Relaxed crystal structures

ZrP2O7 (Pa-3), relaxed in r2SCAN:
{"group": "Pa-3", "cell": {"a": 8.469}, "sites": [["Zr", "4a", 0, 0, 0], ["P", "8c", 0.3928, 0.3928, 0.3928], ["O", "4b", 0.5, 0.5, 0.5], ["O", "24d", 0.0572, 0.7241, 0.4217]]}

NiZr4O3(PO4)(P2O7)3 (P1), relaxed in r2SCAN:
{"group": "P1", "cell": {"a": 8.467, "b": 8.439, "c": 8.485, "alpha": 90.57, "beta": 89.97, "gamma": 89.89}, "sites": [["Zr", "1a", 0, 0, 0], ["Zr", "1a", 0.4943, -0.0305, 0.5151], ["Zr", "1a", 0.5091, 0.5012, -0.0193], ["Zr", "1a", -0.0109, 0.5012, 0.5118], ["Ni", "1a", 0.3914, 0.3799, 0.382], ["P", "1a", 0.6153, 0.5906, 0.5932], ["P", "1a", 0.1095, 0.6042, 0.8991], ["P", "1a", 0.9003, 0.3972, 0.115], ["P", "1a", 0.8806, 0.102, 0.6082], ["P", "1a", 0.0993, 0.8926, 0.3939], ["P", "1a", 0.6076, 0.8902, 0.1172], ["P", "1a", 0.3963, 0.1003, 0.9072], ["O", "1a", 0.5739, 0.4562, 0.4794], ["O", "1a", 0.029, 0.5075, 0.0365], ["O", "1a", -0.0281, -0.0024, 0.4822], ["O", "1a", 0.4881, 0.0149, 0.0454], ["O", "1a", 0.0678, 0.7203, 0.429], ["O", "1a", 0.9186, 0.2739, 0.5776], ["O", "1a", 0.4506, 0.2709, 0.9159], ["O", "1a", 0.5581, 0.7282, 0.0576], ["O", "1a", 0.513, 0.7378, 0.5684], ["O", "1a", 0.4472, 0.1836, 0.3979], ["O", "1a", 0.9445, 0.2277, 0.0755], ["O", "1a", 0.0594, 0.775, 0.9225], ["O", "1a", 0.4342, 0.0236, 0.7496], ["O", "1a", 0.5891, 0.9057, 0.2938], ["O", "1a", 0.9193, 0.4333, 0.2892], ["O", "1a", 0.0515, 0.5376, 0.744], ["O", "1a", 0.5942, 0.5377, 0.7632], ["O", "1a", 0.399, 0.4553, 0.197], ["O", "1a", 0.0794, 0.9321, 0.2217], ["O", "1a", 0.9306, 0.0509, 0.7709], ["O", "1a", 0.7371, 0.4387, 0.0559], ["O", "1a", 0.2855, 0.5817, 0.9173], ["O", "1a", 0.26, 0.9414, 0.4562], ["O", "1a", 0.7082, 0.065, 0.5773], ["O", "1a", 0.7887, 0.6294, 0.564], ["O", "1a", 0.2209, 0.4194, 0.484], ["O", "1a", 0.2232, 0.0832, 0.9482], ["O", "1a", 0.7719, 0.9323, 0.0606]]}

CuZr3(P2O7)4 (P1), relaxed in r2SCAN:
{"group": "P1", "cell": {"a": 8.264, "b": 8.268, "c": 8.221, "alpha": 90.04, "beta": 88.79, "gamma": 90.6}, "sites": [["Cu", "1a", -0.0159, -0.0018, 0.0089], ["Zr", "1a", 0.4985, 0.0047, 0.5054], ["Zr", "1a", 0.5, 0.4847, -0.0208], ["Zr", "1a", 0.0086, 0.5071, 0.5], ["P", "1a", 0.4048, 0.3965, 0.3813], ["P", "1a", 0.6067, 0.6113, 0.5869], ["P", "1a", 0.1108, 0.6175, 0.901], ["P", "1a", 0.901, 0.3887, 0.1009], ["P", "1a", 0.8985, 0.107, 0.6294], ["P", "1a", 0.1007, 0.9066, 0.3895], ["P", "1a", 0.6052, 0.8813, 0.1002], ["P", "1a", 0.364, 0.0854, 0.9051], ["O", "1a", 0.5242, 0.5379, 0.4307], ["O", "1a", 0.0429, 0.4555, -0.0105], ["O", "1a", 0.0097, -0.0285, 0.5482], ["O", "1a", 0.4564, -0.0471, 0.0063], ["O", "1a", 0.0949, 0.7238, 0.4021], ["O", "1a", 0.9424, 0.272, 0.5572], ["O", "1a", 0.4523, 0.2468, 0.9227], ["O", "1a", 0.58, 0.6992, 0.0836], ["O", "1a", 0.5375, 0.7788, 0.5994], ["O", "1a", 0.4816, 0.2419, 0.4371], ["O", "1a", 0.9099, 0.2044, 0.1139], ["O", "1a", 0.0341, 0.7649, 0.9735], ["O", "1a", 0.3708, 0.0351, 0.7271], ["O", "1a", 0.5924, 0.9345, 0.2769], ["O", "1a", 0.9214, 0.4604, 0.2677], ["O", "1a", 0.072, 0.5881, 0.7238], ["O", "1a", 0.5635, 0.5101, 0.7347], ["O", "1a", 0.3987, 0.4115, 0.1989], ["O", "1a", 0.0039, 0.9618, 0.2456], ["O", "1a", 0.9397, 0.107, 0.806], ["O", "1a", 0.7418, 0.427, 0.0241], ["O", "1a", 0.2917, 0.6053, 0.926], ["O", "1a", 0.2732, 0.9682, 0.3963], ["O", "1a", 0.725, 0.0623, 0.5914], ["O", "1a", 0.7863, 0.6104, 0.55], ["O", "1a", 0.2408, 0.4217, 0.4611], ["O", "1a", 0.1988, 0.0925, 0.9853], ["O", "1a", 0.7552, 0.9378, 0.0089]]}

CuZr3(P2O7)4 (P1), relaxed in PBE0:
{"group": "P1", "cell": {"a": 8.335, "b": 8.314, "c": 8.272, "alpha": 89.86, "beta": 89.32, "gamma": 90.98}, "sites": [["Cu", "1a", -0.0147, -0.0145, 0.0008], ["Zr", "1a", 0.499, -0.002, 0.5026], ["Zr", "1a", 0.4866, 0.4904, -0.0146], ["Zr", "1a", 0.0082, 0.5083, 0.5002], ["P", "1a", 0.3985, 0.3935, 0.3858], ["P", "1a", 0.6073, 0.6046, 0.5938], ["P", "1a", 0.1019, 0.6197, 0.8962], ["P", "1a", 0.8905, 0.3964, 0.0975], ["P", "1a", 0.8974, 0.1067, 0.6212], ["P", "1a", 0.0985, 0.9047, 0.3821], ["P", "1a", 0.6028, 0.885, 0.102], ["P", "1a", 0.3645, 0.0874, 0.9016], ["O", "1a", 0.5238, 0.5245, 0.4433], ["O", "1a", 0.0168, 0.4607, -0.0276], ["O", "1a", 0.0087, -0.0191, 0.5333], ["O", "1a", 0.4573, -0.0282, 0.0182], ["O", "1a", 0.0645, 0.7253, 0.3939], ["O", "1a", 0.9493, 0.2758, 0.568], ["O", "1a", 0.4323, 0.257, 0.9217], ["O", "1a", 0.5682, 0.7065, 0.0748], ["O", "1a", 0.5535, 0.7759, 0.5932], ["O", "1a", 0.4596, 0.2323, 0.436], ["O", "1a", 0.9018, 0.208, 0.0982], ["O", "1a", 0.0208, 0.7624, 0.9673], ["O", "1a", 0.392, 0.0314, 0.7295], ["O", "1a", 0.5899, 0.9281, 0.2797], ["O", "1a", 0.9314, 0.4498, 0.2634], ["O", "1a", 0.0798, 0.5983, 0.7171], ["O", "1a", 0.5554, 0.5186, 0.7468], ["O", "1a", 0.3976, 0.4157, 0.2052], ["O", "1a", 0.031, 0.9797, 0.2323], ["O", "1a", 0.9236, 0.0848, 0.7987], ["O", "1a", 0.7251, 0.424, 0.0389], ["O", "1a", 0.2759, 0.6029, 0.94], ["O", "1a", 0.2751, 0.9395, 0.4092], ["O", "1a", 0.7263, 0.0724, 0.5699], ["O", "1a", 0.7844, 0.5877, 0.5607], ["O", "1a", 0.2373, 0.4293, 0.4604], ["O", "1a", 0.1926, 0.0823, 0.9599], ["O", "1a", 0.7549, 0.9409, 0.0208]]}

MnZr3(P2O7)4 (P1), relaxed in r2SCAN:
{"group": "P1", "cell": {"a": 8.246, "b": 8.2, "c": 8.167, "alpha": 90.6, "beta": 89.97, "gamma": 90.16}, "sites": [["Mn", "1a", 0.0138, -0.005, -0.0181], ["Zr", "1a", 0.4971, -0.0007, 0.4831], ["Zr", "1a", 0.5174, 0.5035, 0.0085], ["Zr", "1a", -0.0142, 0.5, 0.5023], ["P", "1a", 0.3895, 0.3946, 0.3966], ["P", "1a", 0.5909, 0.6098, 0.6075], ["P", "1a", 0.1135, 0.6134, 0.8997], ["P", "1a", 0.9072, 0.3715, 0.1008], ["P", "1a", 0.8942, 0.1037, 0.6119], ["P", "1a", 0.0931, 0.9006, 0.3663], ["P", "1a", 0.6442, 0.9022, 0.0876], ["P", "1a", 0.3884, 0.0957, 0.8928], ["O", "1a", 0.4817, 0.4592, 0.5547], ["O", "1a", 0.0136, 0.5188, 0.0342], ["O", "1a", -0.0046, 0.0417, 0.457], ["O", "1a", 0.5082, -0.0337, -0.0319], ["O", "1a", 0.0481, 0.7369, 0.4383], ["O", "1a", 0.8929, 0.2872, 0.5973], ["O", "1a", 0.4357, 0.2685, 0.9429], ["O", "1a", 0.6267, 0.7188, 0.0892], ["O", "1a", 0.5029, 0.7607, 0.5527], ["O", "1a", 0.4449, 0.2203, 0.3839], ["O", "1a", 0.9924, 0.2138, 0.0592], ["O", "1a", 0.0468, 0.7849, 0.8946], ["O", "1a", 0.3959, 0.0718, 0.7084], ["O", "1a", 0.6206, 0.9701, 0.2591], ["O", "1a", 0.9043, 0.4061, 0.2828], ["O", "1a", 0.0818, 0.5328, 0.7351], ["O", "1a", 0.5985, 0.5925, 0.7904], ["O", "1a", 0.4436, 0.4912, 0.2499], ["O", "1a", 0.0379, 0.9053, 0.1898], ["O", "1a", 0.9883, 0.0538, 0.7616], ["O", "1a", 0.7384, 0.3843, 0.0291], ["O", "1a", 0.2901, 0.6016, 0.9503], ["O", "1a", 0.2711, 0.9378, 0.3884], ["O", "1a", 0.7241, 0.0341, 0.5953], ["O", "1a", 0.7565, 0.5972, 0.5312], ["O", "1a", 0.2105, 0.4112, 0.43], ["O", "1a", 0.2311, 0.0439, 0.9711], ["O", "1a", 0.7941, 0.9635, -0.0001]]}

MnZr3(P2O7)4 (P1), relaxed in HSEsol:
{"group": "P1", "cell": {"a": 8.23, "b": 8.211, "c": 8.182, "alpha": 90.58, "beta": 89.97, "gamma": 90.34}, "sites": [["Mn", "1a", 0.0115, -0.0024, -0.0136], ["Zr", "1a", 0.4993, -0.0009, 0.4884], ["Zr", "1a", 0.5127, 0.5051, 0.008], ["Zr", "1a", -0.0088, 0.5003, 0.5], ["P", "1a", 0.3918, 0.3928, 0.3977], ["P", "1a", 0.597, 0.6077, 0.6094], ["P", "1a", 0.1118, 0.6173, 0.899], ["P", "1a", 0.9039, 0.3726, 0.0993], ["P", "1a", 0.8978, 0.1043, 0.6155], ["P", "1a", 0.0969, 0.9002, 0.3689], ["P", "1a", 0.6387, 0.9046, 0.0938], ["P", "1a", 0.3866, 0.1015, 0.8938], ["O", "1a", 0.4852, 0.4632, 0.5505], ["O", "1a", 0.0087, 0.5131, 0.0214], ["O", "1a", -0.0002, 0.0321, 0.469], ["O", "1a", 0.508, -0.0158, -0.0192], ["O", "1a", 0.0463, 0.7324, 0.4233], ["O", "1a", 0.9135, 0.2859, 0.5998], ["O", "1a", 0.4306, 0.2759, 0.9365], ["O", "1a", 0.607, 0.7241, 0.0874], ["O", "1a", 0.5181, 0.7631, 0.5571], ["O", "1a", 0.4428, 0.2181, 0.3921], ["O", "1a", 0.9795, 0.2127, 0.0532], ["O", "1a", 0.0502, 0.7887, 0.9112], ["O", "1a", 0.4018, 0.0682, 0.7127], ["O", "1a", 0.6189, 0.9674, 0.2662], ["O", "1a", 0.9142, 0.4073, 0.28], ["O", "1a", 0.0814, 0.5522, 0.7289], ["O", "1a", 0.5994, 0.5869, 0.7909], ["O", "1a", 0.4441, 0.482, 0.2471], ["O", "1a", 0.0495, 0.9262, 0.1943], ["O", "1a", 0.976, 0.0461, 0.7696], ["O", "1a", 0.7323, 0.3902, 0.0385], ["O", "1a", 0.287, 0.599, 0.9502], ["O", "1a", 0.2745, 0.9307, 0.4009], ["O", "1a", 0.7242, 0.0487, 0.5916], ["O", "1a", 0.7625, 0.589, 0.5356], ["O", "1a", 0.2143, 0.4135, 0.433], ["O", "1a", 0.2256, 0.0536, 0.9649], ["O", "1a", 0.7957, 0.9525, 0.0124]]}

CrZr3(P2O7)4 (P1), relaxed in r2SCAN:
{"group": "P1", "cell": {"a": 8.301, "b": 8.318, "c": 8.257, "alpha": 90.19, "beta": 90.08, "gamma": 90.13}, "sites": [["Cr", "1a", 0.0184, -0.0102, -0.0066], ["Zr", "1a", 0.4963, 0.0042, 0.4961], ["Zr", "1a", 0.5164, 0.5048, 0.0093], ["Zr", "1a", -0.01, 0.4919, 0.5005], ["P", "1a", 0.3908, 0.3982, 0.3992], ["P", "1a", 0.599, 0.6064, 0.6111], ["P", "1a", 0.1135, 0.609, 0.9009], ["P", "1a", 0.908, 0.3673, 0.1014], ["P", "1a", 0.8959, 0.0982, 0.6192], ["P", "1a", 0.0973, 0.8935, 0.3809], ["P", "1a", 0.6349, 0.905, 0.0983], ["P", "1a", 0.3928, 0.1064, 0.8958], ["O", "1a", 0.467, 0.4807, 0.5545], ["O", "1a", 0.0195, 0.5058, 0.0309], ["O", "1a", -0.0194, 0.0169, 0.4674], ["O", "1a", 0.5302, -0.0051, -0.0336], ["O", "1a", 0.0432, 0.7241, 0.4217], ["O", "1a", 0.9329, 0.2757, 0.6071], ["O", "1a", 0.4283, 0.2772, 0.9491], ["O", "1a", 0.5953, 0.7284, 0.0832], ["O", "1a", 0.5379, 0.772, 0.5703], ["O", "1a", 0.4478, 0.2265, 0.4008], ["O", "1a", 0.9787, 0.2095, 0.0467], ["O", "1a", 0.0572, 0.7794, 0.9241], ["O", "1a", 0.4024, 0.0854, 0.7144], ["O", "1a", 0.5944, 0.9667, 0.2657], ["O", "1a", 0.915, 0.3935, 0.2825], ["O", "1a", 0.0712, 0.5496, 0.7327], ["O", "1a", 0.6091, 0.5767, 0.7905], ["O", "1a", 0.447, 0.485, 0.2493], ["O", "1a", 0.0832, 0.93, 0.2037], ["O", "1a", 0.9627, 0.0255, 0.7716], ["O", "1a", 0.7379, 0.3931, 0.0401], ["O", "1a", 0.2911, 0.5905, 0.9395], ["O", "1a", 0.267, 0.9261, 0.44], ["O", "1a", 0.7179, 0.0656, 0.5943], ["O", "1a", 0.7558, 0.5703, 0.5268], ["O", "1a", 0.2118, 0.4117, 0.4254], ["O", "1a", 0.2348, 0.0452, 0.9613], ["O", "1a", 0.8068, 0.9391, 0.0505]]}

Zr3W(P2O7)4 (P1), relaxed in r2SCAN:
{"group": "P1", "cell": {"a": 8.378, "b": 8.392, "c": 8.362, "alpha": 89.9, "beta": 90.02, "gamma": 89.94}, "sites": [["W", "1a", -0.0198, 0.0124, 0.0053], ["Zr", "1a", 0.5035, -0.0061, 0.505], ["Zr", "1a", 0.481, 0.4952, -0.0056], ["Zr", "1a", 0.0061, 0.5076, 0.4981], ["P", "1a", 0.3974, 0.3915, 0.3918], ["P", "1a", 0.6078, 0.5995, 0.6045], ["P", "1a", 0.0902, 0.6237, 0.8944], ["P", "1a", 0.881, 0.3993, 0.1027], ["P", "1a", 0.8956, 0.11, 0.6108], ["P", "1a", 0.105, 0.9014, 0.3928], ["P", "1a", 0.5964, 0.8908, 0.1076], ["P", "1a", 0.3728, 0.0984, 0.8993], ["O", "1a", 0.5276, 0.5108, 0.4583], ["O", "1a", -0.0299, 0.4977, -0.0314], ["O", "1a", 0.0179, -0.0149, 0.5389], ["O", "1a", 0.4627, 0.0053, 0.0376], ["O", "1a", 0.0593, 0.7274, 0.4037], ["O", "1a", 0.9529, 0.2757, 0.5661], ["O", "1a", 0.4141, 0.272, 0.9188], ["O", "1a", 0.5578, 0.7231, 0.0547], ["O", "1a", 0.5572, 0.7715, 0.5938], ["O", "1a", 0.4498, 0.2241, 0.4324], ["O", "1a", 0.9378, 0.2288, 0.0849], ["O", "1a", 0.0278, 0.787, 0.937], ["O", "1a", 0.4243, 0.0351, 0.7387], ["O", "1a", 0.5852, 0.9129, 0.2858], ["O", "1a", 0.9253, 0.4626, 0.2655], ["O", "1a", 0.0852, 0.5904, 0.7173], ["O", "1a", 0.5522, 0.5241, 0.7589], ["O", "1a", 0.3984, 0.4243, 0.2144], ["O", "1a", 0.054, 0.9761, 0.2379], ["O", "1a", 0.8957, 0.0808, 0.7876], ["O", "1a", 0.7051, 0.4146, 0.0657], ["O", "1a", 0.2554, 0.5932, 0.9611], ["O", "1a", 0.281, 0.9248, 0.4279], ["O", "1a", 0.7324, 0.0762, 0.5406], ["O", "1a", 0.7846, 0.5794, 0.5771], ["O", "1a", 0.238, 0.4315, 0.4651], ["O", "1a", 0.197, 0.0714, 0.9308], ["O", "1a", 0.7564, 0.945, 0.0443]]}

Zr3V(P2O7)4 (P1), relaxed in r2SCAN:
{"group": "P1", "cell": {"a": 8.303, "b": 8.332, "c": 8.284, "alpha": 90.32, "beta": 89.92, "gamma": 90.07}, "sites": [["V", "1a", -0.0158, 0.0099, 0.0121], ["Zr", "1a", 0.5038, -0.0014, 0.5092], ["Zr", "1a", 0.4841, 0.4976, -0.0093], ["Zr", "1a", 0.0109, 0.5045, 0.4987], ["P", "1a", 0.4042, 0.3928, 0.3889], ["P", "1a", 0.6097, 0.6041, 0.6015], ["P", "1a", 0.0932, 0.6279, 0.8974], ["P", "1a", 0.8857, 0.3927, 0.1019], ["P", "1a", 0.9032, 0.1057, 0.6231], ["P", "1a", 0.1052, 0.8991, 0.3884], ["P", "1a", 0.6077, 0.8971, 0.1072], ["P", "1a", 0.3664, 0.0991, 0.9047], ["O", "1a", 0.5271, 0.5259, 0.448], ["O", "1a", -0.0151, 0.4895, -0.0281], ["O", "1a", 0.0104, -0.0275, 0.5382], ["O", "1a", 0.4845, 0.02, 0.0314], ["O", "1a", 0.0799, 0.7202, 0.4007], ["O", "1a", 0.9569, 0.2701, 0.5671], ["O", "1a", 0.3974, 0.277, 0.9129], ["O", "1a", 0.5651, 0.7287, 0.0541], ["O", "1a", 0.5557, 0.7767, 0.6009], ["O", "1a", 0.4726, 0.2315, 0.4339], ["O", "1a", 0.9421, 0.2213, 0.0899], ["O", "1a", 0.0219, 0.7873, 0.9426], ["O", "1a", 0.3991, 0.0334, 0.7378], ["O", "1a", 0.5969, 0.9213, 0.2875], ["O", "1a", 0.9217, 0.4606, 0.2679], ["O", "1a", 0.0884, 0.5923, 0.7181], ["O", "1a", 0.5539, 0.5189, 0.7519], ["O", "1a", 0.3988, 0.4198, 0.2094], ["O", "1a", 0.038, 0.9663, 0.2347], ["O", "1a", 0.9286, 0.084, 0.8011], ["O", "1a", 0.7096, 0.4118, 0.0564], ["O", "1a", 0.2633, 0.6064, 0.9607], ["O", "1a", 0.2804, 0.9434, 0.4148], ["O", "1a", 0.73, 0.0723, 0.5772], ["O", "1a", 0.7881, 0.5866, 0.5732], ["O", "1a", 0.2426, 0.4209, 0.4664], ["O", "1a", 0.1994, 0.0567, 0.9664], ["O", "1a", 0.7719, 0.9476, 0.044]]}

Zr4ReO3(PO4)(P2O7)3 (P1), relaxed in r2SCAN:
{"group": "P1", "cell": {"a": 8.545, "b": 8.368, "c": 8.42, "alpha": 93.02, "beta": 89.36, "gamma": 89.34}, "sites": [["Zr", "1a", 0, 0, 0], ["Zr", "1a", 0.5145, -0.0348, 0.5135], ["Zr", "1a", 0.5044, 0.4983, -0.0252], ["Zr", "1a", -0.0045, 0.5033, 0.4941], ["Re", "1a", 0.3956, 0.3686, 0.3854], ["P", "1a", 0.6247, 0.5816, 0.5902], ["P", "1a", 0.1125, 0.599, 0.8838], ["P", "1a", 0.893, 0.4003, 0.0999], ["P", "1a", 0.8985, 0.108, 0.6083], ["P", "1a", 0.1213, 0.892, 0.3898], ["P", "1a", 0.6121, 0.8946, 0.1069], ["P", "1a", 0.3965, 0.0917, 0.9073], ["O", "1a", 0.5946, 0.4585, 0.4501], ["O", "1a", 0.013, 0.4823, -0.0141], ["O", "1a", 0.0331, 0.0137, 0.5109], ["O", "1a", 0.4899, 0.0239, 0.052], ["O", "1a", 0.0773, 0.7235, 0.4303], ["O", "1a", 0.911, 0.281, 0.5642], ["O", "1a", 0.4338, 0.268, 0.913], ["O", "1a", 0.562, 0.7311, 0.0431], ["O", "1a", 0.531, 0.7328, 0.5654], ["O", "1a", 0.4446, 0.2026, 0.4982], ["O", "1a", 0.9437, 0.2262, 0.097], ["O", "1a", 0.0445, 0.7662, 0.9102], ["O", "1a", 0.4497, 0.0039, 0.7544], ["O", "1a", 0.6038, 0.9145, 0.2863], ["O", "1a", 0.9088, 0.4791, 0.265], ["O", "1a", 0.0991, 0.5362, 0.7123], ["O", "1a", 0.5759, 0.5129, 0.7458], ["O", "1a", 0.4219, 0.4632, 0.2038], ["O", "1a", 0.0715, 0.9309, 0.2238], ["O", "1a", 0.9341, 0.0835, 0.7812], ["O", "1a", 0.7299, 0.4232, 0.0354], ["O", "1a", 0.2799, 0.5866, 0.938], ["O", "1a", 0.2933, 0.9208, 0.4192], ["O", "1a", 0.7418, 0.0363, 0.5629], ["O", "1a", 0.7992, 0.6148, 0.5868], ["O", "1a", 0.1905, 0.3683, 0.4012], ["O", "1a", 0.2258, 0.0636, 0.9449], ["O", "1a", 0.7714, 0.9358, 0.0422]]}
